Relaxed structures from a DFT study of these cases:
- a single Ir adatom on Ag(111)
- a 2-atom Ir cluster on Ag(111)
- a 3-atom Ir cluster on Ag(111)
- a 4-atom Ir cluster on Ag(111)
- a 5-atom Ir cluster on Ag(111)
- a 6-atom Ir cluster on Ag(111)

They can include metastable forms and reference structures, such as a clean host or a free molecule. Learned potentials proposed many of the starting structures, and made any amorphous part.

A slab (Ag64Ir, net moment 1.7 μB), relaxed in r2SCAN+rVV10 with the first 32 atoms held:
65
Lattice="11.5315 0 0 5.7657 9.9866 0 0 0 25.6" pbc="T T F"
Ag 1.441 0.832 2
Ag 4.324 0.832 2
Ag 7.207 0.832 2
Ag 10.09 0.832 2
Ag 2.883 3.329 2
Ag 5.766 3.329 2
Ag 8.649 3.329 2
Ag 11.532 3.329 2
Ag 4.324 5.826 2
Ag 7.207 5.826 2
Ag 10.09 5.826 2
Ag 12.973 5.826 2
Ag 5.766 8.322 2
Ag 8.649 8.322 2
Ag 11.532 8.322 2
Ag 14.414 8.322 2
Ag 2.883 1.664 4.354
Ag 5.766 1.664 4.354
Ag 8.649 1.664 4.354
Ag 11.532 1.664 4.354
Ag 4.324 4.161 4.354
Ag 7.207 4.161 4.354
Ag 10.09 4.161 4.354
Ag 12.973 4.161 4.354
Ag 5.766 6.658 4.354
Ag 8.649 6.658 4.354
Ag 11.532 6.658 4.354
Ag 14.414 6.658 4.354
Ag 7.207 9.154 4.354
Ag 10.09 9.154 4.354
Ag 12.973 9.154 4.354
Ag 15.856 9.154 4.354
Ag 2.885 0.001 6.688
Ag 11.523 0.001 6.688
Ag 4.321 2.489 6.688
Ag 7.204 2.493 6.672
Ag 10.087 2.489 6.688
Ag 12.97 2.495 6.678
Ag 5.762 4.991 6.663
Ag 8.646 4.991 6.663
Ag 11.533 4.995 6.688
Ag 14.406 4.994 6.688
Ag 7.204 7.488 6.663
Ag 10.089 7.489 6.672
Ag 12.97 7.491 6.678
Ag 15.851 7.489 6.672
Ag 11.531 9.983 6.677
Ag 14.409 9.983 6.677
Ag 1.438 0.836 9.019
Ag 7.203 0.924 8.997
Ag 2.874 3.323 9.02
Ag 5.752 3.349 9.008
Ag 8.655 3.349 9.008
Ag 11.533 3.323 9.019
Ag 4.335 5.803 9.008
Ag 7.203 5.823 9.007
Ag 10.072 5.803 9.007
Ag 12.969 5.837 9.05
Ag 5.786 8.318 9.008
Ag 8.62 8.317 9.008
Ag 11.447 8.273 9
Ag 14.492 8.272 8.998
Ag 4.333 0.823 9.05
Ag 10.074 0.823 9.05
Ir 12.97 9.155 10.941

A slab (Ag64Ir, net moment 1.8 μB), relaxed in r2SCAN+rVV10 with the first 32 atoms held:
65
Lattice="11.5315 0 0 5.7657 9.9866 0 0 0 25.6" pbc="T T F"
Ag 1.441 0.832 2
Ag 4.324 0.832 2
Ag 7.207 0.832 2
Ag 10.09 0.832 2
Ag 2.883 3.329 2
Ag 5.766 3.329 2
Ag 8.649 3.329 2
Ag 11.532 3.329 2
Ag 4.324 5.826 2
Ag 7.207 5.826 2
Ag 10.09 5.826 2
Ag 12.973 5.826 2
Ag 5.766 8.322 2
Ag 8.649 8.322 2
Ag 11.532 8.322 2
Ag 14.414 8.322 2
Ag 2.883 1.664 4.354
Ag 5.766 1.664 4.354
Ag 8.649 1.664 4.354
Ag 11.532 1.664 4.354
Ag 4.324 4.161 4.354
Ag 7.207 4.161 4.354
Ag 10.09 4.161 4.354
Ag 12.973 4.161 4.354
Ag 5.766 6.658 4.354
Ag 8.649 6.658 4.354
Ag 11.532 6.658 4.354
Ag 14.414 6.658 4.354
Ag 7.207 9.154 4.354
Ag 10.09 9.154 4.354
Ag 12.973 9.154 4.354
Ag 15.856 9.154 4.354
Ag 2.875 0 6.668
Ag 8.649 0 6.667
Ag 1.443 2.497 6.681
Ag 4.322 2.499 6.68
Ag 7.202 2.499 6.68
Ag 10.082 2.496 6.681
Ag 2.883 4.99 6.678
Ag 5.762 4.991 6.681
Ag 8.642 4.989 6.678
Ag 11.528 4.986 6.667
Ag 4.324 7.485 6.68
Ag 7.2 7.485 6.679
Ag 10.086 7.487 6.677
Ag 12.97 7.487 6.678
Ag 5.762 9.978 6.682
Ag 11.528 9.985 6.677
Ag 1.433 0.83 9.013
Ag 4.309 0.81 9.006
Ag 7.213 0.81 9.007
Ag 10.089 0.83 9.013
Ag 5.761 3.237 9.008
Ag 2.885 3.33 9.046
Ag 8.638 3.33 9.047
Ag 11.527 3.321 9.012
Ag 10.11 5.823 9.006
Ag 12.944 5.823 9.006
Ag 4.237 5.869 9.002
Ag 7.284 5.868 9.001
Ag 5.761 8.309 9.049
Ag 8.657 8.34 9.006
Ag 11.527 8.32 9.019
Ag 14.397 8.34 9.007
Ir 5.761 5 10.952

A slab (Ag64Ir, net moment 1.2 μB), relaxed in RPBE with the first 32 atoms held:
65
Lattice="11.9102 0 0 5.9551 10.3145 0 0 0 26.4407" pbc="T T F"
Ag 1.488 0.859 2.066
Ag 4.466 0.859 2.066
Ag 7.444 0.859 2.066
Ag 10.421 0.859 2.066
Ag 2.978 3.438 2.066
Ag 5.955 3.438 2.066
Ag 8.933 3.438 2.066
Ag 11.911 3.438 2.066
Ag 4.466 6.017 2.066
Ag 7.444 6.017 2.066
Ag 10.421 6.017 2.066
Ag 13.399 6.017 2.066
Ag 5.955 8.595 2.066
Ag 8.933 8.595 2.066
Ag 11.911 8.595 2.066
Ag 14.887 8.595 2.066
Ag 2.978 1.719 4.497
Ag 5.955 1.719 4.497
Ag 8.933 1.719 4.497
Ag 11.911 1.719 4.497
Ag 4.466 4.298 4.497
Ag 7.444 4.298 4.497
Ag 10.421 4.298 4.497
Ag 13.399 4.298 4.497
Ag 5.955 6.877 4.497
Ag 8.933 6.877 4.497
Ag 11.911 6.877 4.497
Ag 14.887 6.877 4.497
Ag 7.444 9.455 4.497
Ag 10.421 9.455 4.497
Ag 13.399 9.455 4.497
Ag 16.377 9.455 4.497
Ag 2.982 0.002 6.9
Ag 11.902 0.002 6.9
Ag 1.487 2.577 6.888
Ag 4.465 2.57 6.9
Ag 7.442 2.574 6.885
Ag 10.419 2.57 6.9
Ag 5.952 5.156 6.873
Ag 8.931 5.156 6.873
Ag 11.914 5.16 6.9
Ag 14.88 5.16 6.9
Ag 7.442 7.735 6.874
Ag 10.423 7.737 6.886
Ag 13.397 7.738 6.89
Ag 16.371 7.736 6.886
Ag 11.911 10.311 6.89
Ag 14.883 10.311 6.89
Ag 10.405 0.85 9.34
Ag 1.486 0.864 9.306
Ag 4.477 0.85 9.34
Ag 7.441 0.956 9.29
Ag 2.97 3.433 9.307
Ag 11.913 3.433 9.306
Ag 5.942 3.461 9.293
Ag 8.94 3.46 9.293
Ag 4.479 5.994 9.293
Ag 7.441 6.015 9.293
Ag 10.403 5.995 9.292
Ag 13.396 6.03 9.339
Ag 11.824 8.545 9.292
Ag 14.969 8.545 9.291
Ag 5.978 8.591 9.293
Ag 8.905 8.59 9.293
Ir 13.397 9.456 11.206

A slab (Ag64Ir, net moment 0.9 μB), relaxed in PBEsol with the first 32 atoms held:
65
Lattice="11.467 0 0 5.7335 9.9307 0 0 0 25.4569" pbc="T T F"
Ag 1.433 0.827 1.989
Ag 4.3 0.827 1.989
Ag 7.167 0.827 1.989
Ag 10.034 0.827 1.989
Ag 2.867 3.31 1.989
Ag 5.734 3.31 1.989
Ag 8.601 3.31 1.989
Ag 11.467 3.31 1.989
Ag 4.3 5.793 1.989
Ag 7.167 5.793 1.989
Ag 10.034 5.793 1.989
Ag 12.901 5.793 1.989
Ag 5.734 8.275 1.989
Ag 8.601 8.275 1.989
Ag 11.467 8.275 1.989
Ag 14.333 8.275 1.989
Ag 2.867 1.655 4.33
Ag 5.734 1.655 4.33
Ag 8.601 1.655 4.33
Ag 11.467 1.655 4.33
Ag 4.3 4.138 4.33
Ag 7.167 4.138 4.33
Ag 10.034 4.138 4.33
Ag 12.901 4.138 4.33
Ag 5.734 6.621 4.33
Ag 8.601 6.621 4.33
Ag 11.467 6.621 4.33
Ag 14.333 6.621 4.33
Ag 7.167 9.103 4.33
Ag 10.034 9.103 4.33
Ag 12.9 9.103 4.33
Ag 15.767 9.103 4.33
Ag 2.871 0.001 6.65
Ag 11.459 0.001 6.65
Ag 1.431 2.481 6.638
Ag 4.299 2.474 6.65
Ag 7.165 2.481 6.632
Ag 10.031 2.474 6.65
Ag 5.731 4.964 6.625
Ag 8.599 4.964 6.625
Ag 11.47 4.968 6.65
Ag 14.326 4.968 6.65
Ag 7.165 7.448 6.625
Ag 10.032 7.447 6.632
Ag 12.898 7.45 6.639
Ag 15.765 7.447 6.632
Ag 11.468 9.928 6.639
Ag 14.329 9.928 6.639
Ag 7.164 0.921 8.94
Ag 5.721 3.331 8.949
Ag 8.607 3.331 8.948
Ag 4.312 5.772 8.949
Ag 7.164 5.791 8.947
Ag 10.017 5.772 8.948
Ag 11.383 8.226 8.942
Ag 14.413 8.226 8.941
Ag 5.755 8.271 8.949
Ag 8.574 8.271 8.948
Ag 1.431 0.831 8.961
Ag 4.312 0.818 8.994
Ag 10.016 0.817 8.994
Ag 2.86 3.306 8.961
Ag 11.469 3.306 8.96
Ag 12.898 5.807 8.994
Ir 12.899 9.104 10.811

A slab (Ag64Ir2, net moment 2.9 μB), relaxed in r2SCAN+rVV10 with the first 32 atoms held:
66
Lattice="11.5315 0 0 5.7657 9.9866 0 0 0 25.6" pbc="T T F"
Ag 1.441 0.832 2
Ag 4.324 0.832 2
Ag 7.207 0.832 2
Ag 10.09 0.832 2
Ag 2.883 3.329 2
Ag 5.766 3.329 2
Ag 8.649 3.329 2
Ag 11.532 3.329 2
Ag 4.324 5.826 2
Ag 7.207 5.826 2
Ag 10.09 5.826 2
Ag 12.973 5.826 2
Ag 5.766 8.322 2
Ag 8.649 8.322 2
Ag 11.532 8.322 2
Ag 14.414 8.322 2
Ag 2.883 1.664 4.354
Ag 5.766 1.664 4.354
Ag 8.649 1.664 4.354
Ag 11.532 1.664 4.354
Ag 4.324 4.161 4.354
Ag 7.207 4.161 4.354
Ag 10.09 4.161 4.354
Ag 12.973 4.161 4.354
Ag 5.766 6.658 4.354
Ag 8.649 6.658 4.354
Ag 11.532 6.658 4.354
Ag 14.414 6.658 4.354
Ag 7.207 9.154 4.354
Ag 10.09 9.154 4.354
Ag 12.973 9.154 4.354
Ag 15.856 9.154 4.354
Ag 5.7 4.956 6.594
Ag 7.225 7.547 6.616
Ag 2.911 0.024 6.67
Ag 8.659 0.003 6.684
Ag 4.34 2.509 6.708
Ag 7.202 2.512 6.703
Ag 10.104 2.482 6.669
Ag 12.974 2.51 6.676
Ag 8.68 4.984 6.651
Ag 11.496 5.014 6.735
Ag 14.385 5.009 6.687
Ag 4.368 7.497 6.728
Ag 10.092 7.464 6.717
Ag 12.986 7.497 6.684
Ag 5.784 9.978 6.704
Ag 11.54 9.981 6.69
Ag 7.059 5.843 8.674
Ag 7.233 0.825 9.029
Ag 10.136 0.788 9.015
Ag 1.469 0.864 9.025
Ag 4.373 0.888 9.021
Ag 8.741 3.248 8.991
Ag 2.894 3.347 9.02
Ag 11.549 3.347 9.027
Ag 4.266 5.823 9.044
Ag 12.917 5.837 9.041
Ag 11.547 8.313 9.026
Ag 14.432 8.319 9.025
Ag 8.725 8.434 8.996
Ag 5.816 3.353 9.183
Ag 5.838 8.318 9.202
Ag 9.931 5.837 9.344
Ir 7.631 4.643 10.959
Ir 7.69 6.984 10.97

A slab (Ag64Ir2, net moment 2.9 μB), relaxed in r2SCAN+rVV10 with the first 32 atoms held:
66
Lattice="11.5315 0 0 5.7657 9.9866 0 0 0 25.6" pbc="T T F"
Ag 1.441 0.832 2
Ag 4.324 0.832 2
Ag 7.207 0.832 2
Ag 10.09 0.832 2
Ag 2.883 3.329 2
Ag 5.766 3.329 2
Ag 8.649 3.329 2
Ag 11.532 3.329 2
Ag 4.324 5.826 2
Ag 7.207 5.826 2
Ag 10.09 5.826 2
Ag 12.973 5.826 2
Ag 5.766 8.322 2
Ag 8.649 8.322 2
Ag 11.532 8.322 2
Ag 14.414 8.322 2
Ag 2.883 1.664 4.354
Ag 5.766 1.664 4.354
Ag 8.649 1.664 4.354
Ag 11.532 1.664 4.354
Ag 4.324 4.161 4.354
Ag 7.207 4.161 4.354
Ag 10.09 4.161 4.354
Ag 12.973 4.161 4.354
Ag 5.766 6.658 4.354
Ag 8.649 6.658 4.354
Ag 11.532 6.658 4.354
Ag 14.414 6.658 4.354
Ag 7.207 9.154 4.354
Ag 10.09 9.154 4.354
Ag 12.973 9.154 4.354
Ag 15.856 9.154 4.354
Ag 4.3 2.481 6.639
Ag 7.226 2.481 6.638
Ag 5.763 0.002 6.688
Ag 11.529 0.013 6.656
Ag 10.083 2.51 6.684
Ag 12.978 2.51 6.686
Ag 2.889 4.986 6.691
Ag 5.763 4.996 6.67
Ag 8.634 4.987 6.692
Ag 11.527 4.999 6.687
Ag 4.324 7.484 6.675
Ag 7.201 7.48 6.681
Ag 10.084 7.482 6.679
Ag 12.973 7.482 6.679
Ag 8.638 9.981 6.667
Ag 14.418 9.983 6.667
Ag 5.762 3.179 8.845
Ag 1.433 0.846 9.005
Ag 4.297 0.795 9.023
Ag 7.225 0.798 9.027
Ag 10.093 0.845 9.005
Ag 11.53 3.333 9.016
Ag 10.08 5.816 9.038
Ag 12.971 5.817 9.037
Ag 4.3 5.927 9.024
Ag 7.216 5.918 9.039
Ag 8.652 8.341 9.008
Ag 11.526 8.307 9.014
Ag 14.4 8.345 9.007
Ag 5.762 8.379 8.995
Ag 2.878 3.313 9.076
Ag 8.652 3.309 9.066
Ir 4.608 4.216 11.019
Ir 6.94 4.186 11.024

A slab (Ag64Ir2, net moment 3.3 μB), relaxed in r2SCAN+rVV10 with the first 32 atoms held:
66
Lattice="11.5315 0 0 5.7657 9.9866 0 0 0 25.6" pbc="T T F"
Ag 1.441 0.832 2
Ag 4.324 0.832 2
Ag 7.207 0.832 2
Ag 10.09 0.832 2
Ag 2.883 3.329 2
Ag 5.766 3.329 2
Ag 8.649 3.329 2
Ag 11.532 3.329 2
Ag 4.324 5.826 2
Ag 7.207 5.826 2
Ag 10.09 5.826 2
Ag 12.973 5.826 2
Ag 5.766 8.322 2
Ag 8.649 8.322 2
Ag 11.532 8.322 2
Ag 14.414 8.322 2
Ag 2.883 1.664 4.354
Ag 5.766 1.664 4.354
Ag 8.649 1.664 4.354
Ag 11.532 1.664 4.354
Ag 4.324 4.161 4.354
Ag 7.207 4.161 4.354
Ag 10.09 4.161 4.354
Ag 12.973 4.161 4.354
Ag 5.766 6.658 4.354
Ag 8.649 6.658 4.354
Ag 11.532 6.658 4.354
Ag 14.414 6.658 4.354
Ag 7.207 9.154 4.354
Ag 10.09 9.154 4.354
Ag 12.973 9.154 4.354
Ag 15.856 9.154 4.354
Ag 8.606 9.965 6.619
Ag 14.451 9.964 6.619
Ag 5.763 0.018 6.689
Ag 1.44 2.495 6.681
Ag 4.321 2.517 6.67
Ag 7.204 2.518 6.669
Ag 10.085 2.495 6.682
Ag 5.762 4.959 6.712
Ag 8.658 5.003 6.68
Ag 11.528 5.004 6.674
Ag 14.398 5.002 6.68
Ag 4.32 7.463 6.672
Ag 7.205 7.463 6.672
Ag 10.109 7.519 6.708
Ag 12.947 7.518 6.709
Ag 5.763 9.966 6.662
Ag 4.084 0.835 8.883
Ag 7.439 0.836 8.881
Ag 1.365 0.831 9.009
Ag 10.158 0.831 9.009
Ag 2.848 3.364 9.025
Ag 8.675 3.365 9.025
Ag 11.527 3.367 9.014
Ag 4.33 5.787 9.021
Ag 7.193 5.787 9.021
Ag 10.102 5.875 9.019
Ag 12.952 5.874 9.02
Ag 5.761 8.286 9.009
Ag 8.61 8.297 9.016
Ag 14.444 8.298 9.017
Ag 5.761 3.197 9.16
Ag 11.528 8.478 9.191
Ir 5.763 0.891 10.824
Ir 5.767 0.987 13.066

A slab (Ag64Ir2, net moment 2.7 μB), relaxed in RPBE with the first 32 atoms held:
66
Lattice="11.9102 0 0 5.9551 10.3145 0 0 0 26.4407" pbc="T T F"
Ag 1.488 0.859 2.066
Ag 4.466 0.859 2.066
Ag 7.444 0.859 2.066
Ag 10.421 0.859 2.066
Ag 2.978 3.438 2.066
Ag 5.955 3.438 2.066
Ag 8.933 3.438 2.066
Ag 11.911 3.438 2.066
Ag 4.466 6.017 2.066
Ag 7.444 6.017 2.066
Ag 10.421 6.017 2.066
Ag 13.399 6.017 2.066
Ag 5.955 8.595 2.066
Ag 8.933 8.595 2.066
Ag 11.911 8.595 2.066
Ag 14.887 8.595 2.066
Ag 2.978 1.719 4.497
Ag 5.955 1.719 4.497
Ag 8.933 1.719 4.497
Ag 11.911 1.719 4.497
Ag 4.466 4.298 4.497
Ag 7.444 4.298 4.497
Ag 10.421 4.298 4.497
Ag 13.399 4.298 4.497
Ag 5.955 6.877 4.497
Ag 8.933 6.877 4.497
Ag 11.911 6.877 4.497
Ag 14.887 6.877 4.497
Ag 7.444 9.455 4.497
Ag 10.421 9.455 4.497
Ag 13.399 9.455 4.497
Ag 16.377 9.455 4.497
Ag 5.884 5.116 6.799
Ag 7.459 7.79 6.819
Ag 3.006 0.018 6.883
Ag 4.483 2.59 6.918
Ag 7.438 2.593 6.917
Ag 10.428 2.562 6.883
Ag 13.397 2.588 6.884
Ag 8.959 5.144 6.855
Ag 11.866 5.176 6.943
Ag 14.852 5.169 6.893
Ag 4.512 7.741 6.941
Ag 10.416 7.705 6.929
Ag 13.409 7.739 6.891
Ag 5.973 10.3 6.915
Ag 11.917 10.307 6.896
Ag 14.896 10.312 6.891
Ag 7.277 6.034 8.937
Ag 7.47 0.848 9.309
Ag 10.468 0.806 9.293
Ag 1.517 0.888 9.306
Ag 4.517 0.916 9.298
Ag 9.024 3.354 9.294
Ag 2.987 3.451 9.302
Ag 11.926 3.451 9.304
Ag 4.39 6.009 9.319
Ag 13.332 6.024 9.325
Ag 11.924 8.584 9.305
Ag 14.903 8.588 9.307
Ag 9.009 8.704 9.292
Ag 6.022 3.469 9.509
Ag 6.041 8.58 9.528
Ag 10.232 6.027 9.671
Ir 7.888 4.821 11.268
Ir 7.955 7.184 11.279

A slab (Ag64Ir2, net moment 2.4 μB), relaxed in PBEsol with the first 32 atoms held:
66
Lattice="11.467 0 0 5.7335 9.9307 0 0 0 25.4569" pbc="T T F"
Ag 1.433 0.827 1.989
Ag 4.3 0.827 1.989
Ag 7.167 0.827 1.989
Ag 10.034 0.827 1.989
Ag 2.867 3.31 1.989
Ag 5.734 3.31 1.989
Ag 8.601 3.31 1.989
Ag 11.467 3.31 1.989
Ag 4.3 5.793 1.989
Ag 7.167 5.793 1.989
Ag 10.034 5.793 1.989
Ag 12.901 5.793 1.989
Ag 5.734 8.275 1.989
Ag 8.601 8.275 1.989
Ag 11.467 8.275 1.989
Ag 14.333 8.275 1.989
Ag 2.867 1.655 4.33
Ag 5.734 1.655 4.33
Ag 8.601 1.655 4.33
Ag 11.467 1.655 4.33
Ag 4.3 4.138 4.33
Ag 7.167 4.138 4.33
Ag 10.034 4.138 4.33
Ag 12.901 4.138 4.33
Ag 5.734 6.621 4.33
Ag 8.601 6.621 4.33
Ag 11.467 6.621 4.33
Ag 14.333 6.621 4.33
Ag 7.167 9.103 4.33
Ag 10.034 9.103 4.33
Ag 12.9 9.103 4.33
Ag 15.767 9.103 4.33
Ag 2.893 0.025 6.628
Ag 8.608 0 6.645
Ag 10.047 2.465 6.628
Ag 12.9 2.495 6.637
Ag 5.665 4.927 6.554
Ag 8.631 4.952 6.608
Ag 14.303 4.98 6.648
Ag 7.183 7.504 6.576
Ag 12.911 7.453 6.645
Ag 11.473 9.925 6.649
Ag 4.314 2.494 6.667
Ag 7.159 2.496 6.664
Ag 11.431 4.984 6.692
Ag 10.033 7.421 6.674
Ag 4.343 7.454 6.688
Ag 5.75 9.921 6.664
Ag 7.019 5.807 8.619
Ag 8.688 3.223 8.936
Ag 8.673 8.387 8.934
Ag 7.189 0.815 8.972
Ag 10.077 0.779 8.957
Ag 1.458 0.858 8.965
Ag 4.346 0.881 8.962
Ag 2.876 3.327 8.961
Ag 11.48 3.326 8.966
Ag 4.241 5.787 8.985
Ag 12.841 5.801 8.981
Ag 11.478 8.264 8.967
Ag 14.349 8.268 8.966
Ag 5.784 3.332 9.129
Ag 5.804 8.268 9.148
Ag 9.866 5.8 9.269
Ir 7.589 4.615 10.872
Ir 7.653 6.945 10.885

A slab (Ag64Ir2, net moment 3 μB), relaxed in RPBE with the first 32 atoms held:
66
Lattice="11.9102 0 0 5.9551 10.3145 0 0 0 26.4407" pbc="T T F"
Ag 1.488 0.859 2.066
Ag 4.466 0.859 2.066
Ag 7.444 0.859 2.066
Ag 10.421 0.859 2.066
Ag 2.978 3.438 2.066
Ag 5.955 3.438 2.066
Ag 8.933 3.438 2.066
Ag 11.911 3.438 2.066
Ag 4.466 6.017 2.066
Ag 7.444 6.017 2.066
Ag 10.421 6.017 2.066
Ag 13.399 6.017 2.066
Ag 5.955 8.595 2.066
Ag 8.933 8.595 2.066
Ag 11.911 8.595 2.066
Ag 14.887 8.595 2.066
Ag 2.978 1.719 4.497
Ag 5.955 1.719 4.497
Ag 8.933 1.719 4.497
Ag 11.911 1.719 4.497
Ag 4.466 4.298 4.497
Ag 7.444 4.298 4.497
Ag 10.421 4.298 4.497
Ag 13.399 4.298 4.497
Ag 5.955 6.877 4.497
Ag 8.933 6.877 4.497
Ag 11.911 6.877 4.497
Ag 14.887 6.877 4.497
Ag 7.444 9.455 4.497
Ag 10.421 9.455 4.497
Ag 13.399 9.455 4.497
Ag 16.377 9.455 4.497
Ag 8.893 10.296 6.836
Ag 14.924 10.295 6.836
Ag 5.954 0.02 6.905
Ag 1.49 2.579 6.893
Ag 4.465 2.598 6.886
Ag 7.442 2.598 6.886
Ag 10.417 2.579 6.893
Ag 5.953 5.12 6.928
Ag 8.944 5.168 6.892
Ag 11.908 5.171 6.886
Ag 14.873 5.167 6.892
Ag 4.463 7.709 6.883
Ag 7.444 7.709 6.883
Ag 10.444 7.768 6.923
Ag 13.373 7.767 6.923
Ag 5.954 10.294 6.872
Ag 4.223 0.864 9.184
Ag 7.683 0.865 9.183
Ag 1.412 0.86 9.292
Ag 10.494 0.86 9.292
Ag 2.943 3.476 9.308
Ag 8.963 3.476 9.308
Ag 11.908 3.479 9.3
Ag 4.474 5.977 9.308
Ag 7.431 5.977 9.307
Ag 10.437 6.069 9.307
Ag 13.379 6.069 9.307
Ag 5.953 8.56 9.295
Ag 8.893 8.571 9.298
Ag 14.923 8.571 9.299
Ag 5.953 3.288 9.47
Ag 11.908 8.773 9.502
Ir 5.954 0.924 11.17
Ir 5.957 1.019 13.43

A slab (Ag64Ir2, net moment 2.5 μB), relaxed in PBEsol with the first 32 atoms held:
66
Lattice="11.467 0 0 5.7335 9.9307 0 0 0 25.4569" pbc="T T F"
Ag 1.433 0.827 1.989
Ag 4.3 0.827 1.989
Ag 7.167 0.827 1.989
Ag 10.034 0.827 1.989
Ag 2.867 3.31 1.989
Ag 5.734 3.31 1.989
Ag 8.601 3.31 1.989
Ag 11.467 3.31 1.989
Ag 4.3 5.793 1.989
Ag 7.167 5.793 1.989
Ag 10.034 5.793 1.989
Ag 12.901 5.793 1.989
Ag 5.734 8.275 1.989
Ag 8.601 8.275 1.989
Ag 11.467 8.275 1.989
Ag 14.333 8.275 1.989
Ag 2.867 1.655 4.33
Ag 5.734 1.655 4.33
Ag 8.601 1.655 4.33
Ag 11.467 1.655 4.33
Ag 4.3 4.138 4.33
Ag 7.167 4.138 4.33
Ag 10.034 4.138 4.33
Ag 12.901 4.138 4.33
Ag 5.734 6.621 4.33
Ag 8.601 6.621 4.33
Ag 11.467 6.621 4.33
Ag 14.333 6.621 4.33
Ag 7.167 9.103 4.33
Ag 10.034 9.103 4.33
Ag 12.9 9.103 4.33
Ag 15.767 9.103 4.33
Ag 1.434 2.484 6.643
Ag 4.299 2.501 6.636
Ag 7.165 2.502 6.635
Ag 10.03 2.484 6.643
Ag 8.611 4.976 6.642
Ag 11.466 4.979 6.637
Ag 14.32 4.976 6.642
Ag 4.297 7.423 6.633
Ag 7.167 7.423 6.633
Ag 5.732 9.912 6.624
Ag 8.561 9.913 6.585
Ag 14.371 9.912 6.585
Ag 5.732 0.019 6.655
Ag 5.732 4.931 6.673
Ag 10.055 7.479 6.67
Ag 12.877 7.479 6.67
Ag 4.067 0.832 8.844
Ag 7.396 0.832 8.843
Ag 1.361 0.829 8.948
Ag 10.102 0.829 8.948
Ag 5.732 8.241 8.948
Ag 2.835 3.346 8.965
Ag 8.628 3.347 8.964
Ag 11.465 3.35 8.954
Ag 4.308 5.755 8.961
Ag 7.155 5.755 8.961
Ag 10.048 5.843 8.96
Ag 12.882 5.843 8.96
Ag 8.565 8.253 8.955
Ag 14.366 8.253 8.955
Ag 5.732 3.173 9.105
Ag 11.465 8.438 9.139
Ir 5.733 0.892 10.774
Ir 5.735 0.964 12.986

A slab (Ag64Ir3, net moment 2.6 μB), relaxed in r2SCAN+rVV10 with the first 32 atoms held:
67
Lattice="11.5315 0 0 5.7657 9.9866 0 0 0 25.6" pbc="T T F"
Ag 1.441 0.832 2
Ag 4.324 0.832 2
Ag 7.207 0.832 2
Ag 10.09 0.832 2
Ag 2.883 3.329 2
Ag 5.766 3.329 2
Ag 8.649 3.329 2
Ag 11.532 3.329 2
Ag 4.324 5.826 2
Ag 7.207 5.826 2
Ag 10.09 5.826 2
Ag 12.973 5.826 2
Ag 5.766 8.322 2
Ag 8.649 8.322 2
Ag 11.532 8.322 2
Ag 14.414 8.322 2
Ag 2.883 1.664 4.354
Ag 5.766 1.664 4.354
Ag 8.649 1.664 4.354
Ag 11.532 1.664 4.354
Ag 4.324 4.161 4.354
Ag 7.207 4.161 4.354
Ag 10.09 4.161 4.354
Ag 12.973 4.161 4.354
Ag 5.766 6.658 4.354
Ag 8.649 6.658 4.354
Ag 11.532 6.658 4.354
Ag 14.414 6.658 4.354
Ag 7.207 9.154 4.354
Ag 10.09 9.154 4.354
Ag 12.973 9.154 4.354
Ag 15.856 9.154 4.354
Ag 2.871 0.058 6.621
Ag 7.161 7.45 6.62
Ag 10.145 7.47 6.621
Ag 5.731 0.018 6.716
Ag 8.64 0.001 6.693
Ag 4.304 2.464 6.728
Ag 7.211 2.502 6.693
Ag 10.092 2.488 6.693
Ag 12.942 2.532 6.656
Ag 5.748 4.948 6.655
Ag 2.882 4.992 6.684
Ag 8.68 5.012 6.717
Ag 11.512 5.024 6.727
Ag 4.36 7.489 6.728
Ag 13.019 7.496 6.656
Ag 5.766 9.947 6.717
Ag 8.646 8.322 8.661
Ag 7.207 0.828 9.036
Ag 10.091 0.834 9.036
Ag 1.37 0.98 8.958
Ag 5.718 3.244 9.029
Ag 2.873 3.335 9.033
Ag 8.644 3.328 9.036
Ag 11.48 3.409 9.029
Ag 7.111 5.689 8.957
Ag 4.32 5.814 9.033
Ag 12.981 5.827 9.033
Ag 11.694 8.307 8.957
Ag 14.509 8.323 9.029
Ag 4.276 0.751 9.34
Ag 10.043 5.906 9.338
Ag 5.857 8.32 9.34
Ir 7.955 7.097 11.014
Ir 10.053 8.331 11.014
Ir 7.935 9.533 11.015

A slab (Ag64Ir3, net moment 2.6 μB), relaxed in r2SCAN+rVV10 with the first 32 atoms held:
67
Lattice="11.5315 0 0 5.7657 9.9866 0 0 0 25.6" pbc="T T F"
Ag 1.441 0.832 2
Ag 4.324 0.832 2
Ag 7.207 0.832 2
Ag 10.09 0.832 2
Ag 2.883 3.329 2
Ag 5.766 3.329 2
Ag 8.649 3.329 2
Ag 11.532 3.329 2
Ag 4.324 5.826 2
Ag 7.207 5.826 2
Ag 10.09 5.826 2
Ag 12.973 5.826 2
Ag 5.766 8.322 2
Ag 8.649 8.322 2
Ag 11.532 8.322 2
Ag 14.414 8.322 2
Ag 2.883 1.664 4.354
Ag 5.766 1.664 4.354
Ag 8.649 1.664 4.354
Ag 11.532 1.664 4.354
Ag 4.324 4.161 4.354
Ag 7.207 4.161 4.354
Ag 10.09 4.161 4.354
Ag 12.973 4.161 4.354
Ag 5.766 6.658 4.354
Ag 8.649 6.658 4.354
Ag 11.532 6.658 4.354
Ag 14.414 6.658 4.354
Ag 7.207 9.154 4.354
Ag 10.09 9.154 4.354
Ag 12.973 9.154 4.354
Ag 15.856 9.154 4.354
Ag 5.765 0 6.668
Ag 1.448 2.493 6.69
Ag 4.331 2.513 6.666
Ag 7.2 2.512 6.666
Ag 10.083 2.493 6.691
Ag 2.885 4.995 6.681
Ag 5.766 4.99 6.696
Ag 8.646 4.994 6.681
Ag 11.532 5.002 6.691
Ag 7.21 7.491 6.696
Ag 10.073 7.487 6.666
Ag 12.99 7.488 6.667
Ag 15.852 7.492 6.697
Ag 5.765 9.984 6.681
Ag 8.638 9.973 6.666
Ag 14.424 9.972 6.666
Ag 4.192 0.908 8.913
Ag 7.337 0.907 8.914
Ag 11.531 8.171 8.915
Ag 1.407 0.826 9.035
Ag 10.123 0.825 9.037
Ag 11.531 3.329 9.018
Ag 2.872 3.362 9.036
Ag 8.658 3.361 9.038
Ag 4.33 5.83 9.029
Ag 7.202 5.829 9.028
Ag 10.066 5.801 9.037
Ag 12.996 5.801 9.037
Ag 5.765 8.316 9.028
Ag 5.766 3.354 9.109
Ag 8.626 8.31 9.108
Ag 14.435 8.31 9.111
Ir 5.764 1.404 11.071
Ir 10.313 9.286 11.07
Ir 12.745 9.285 11.072
